Relaxed crystal structures

SmAgSe2 (P3m1), relaxed in r2SCAN+rVV10:
{"group": "P3m1", "cell": {"a": 4.271, "c": 6.808}, "sites": [["Sm", "1a", 0, 0, 0], ["Se", "1b", "1/3", "2/3", 0.2174], ["Se", "1c", "2/3", "1/3", 0.7533], ["Ag", "1b", "1/3", "2/3", 0.5982]]}

LiSmSe2 (P3m1), relaxed in r2SCAN+rVV10:
{"group": "P3m1", "cell": {"a": 4.182, "c": 6.915}, "sites": [["Sm", "1a", 0, 0, 0], ["Se", "1b", "1/3", "2/3", 0.2199], ["Se", "1c", "2/3", "1/3", 0.7444], ["Li", "1b", "1/3", "2/3", 0.5805]]}

SmInSe2 (R-3m), relaxed in r2SCAN+rVV10:
{"group": "R-3m", "cell": {"a": 4.189, "c": 22.983}, "sites": [["In", "3a", 0, 0, 0], ["Sm", "3b", 0, 0, 0.5], ["Se", "6c", 0, 0, 0.2383]]}

NaSmSe2 (R3m), relaxed in r2SCAN+rVV10:
{"group": "R3m", "cell": {"a": 4.156, "c": 21.621}, "sites": [["Sm", "3a", 0, 0, 0], ["Na", "3a", 0, 0, 0.1709], ["Se", "3a", 0, 0, 0.4105], ["Se", "3a", 0, 0, 0.5898]]}

LiSmSe2 (P3m1), relaxed in r2SCAN:
{"group": "P3m1", "cell": {"a": 4.201, "c": 6.961}, "sites": [["Sm", "1a", 0, 0, 0], ["Se", "1b", "1/3", "2/3", 0.2178], ["Se", "1c", "2/3", "1/3", 0.7463], ["Li", "1b", "1/3", "2/3", 0.5792]]}
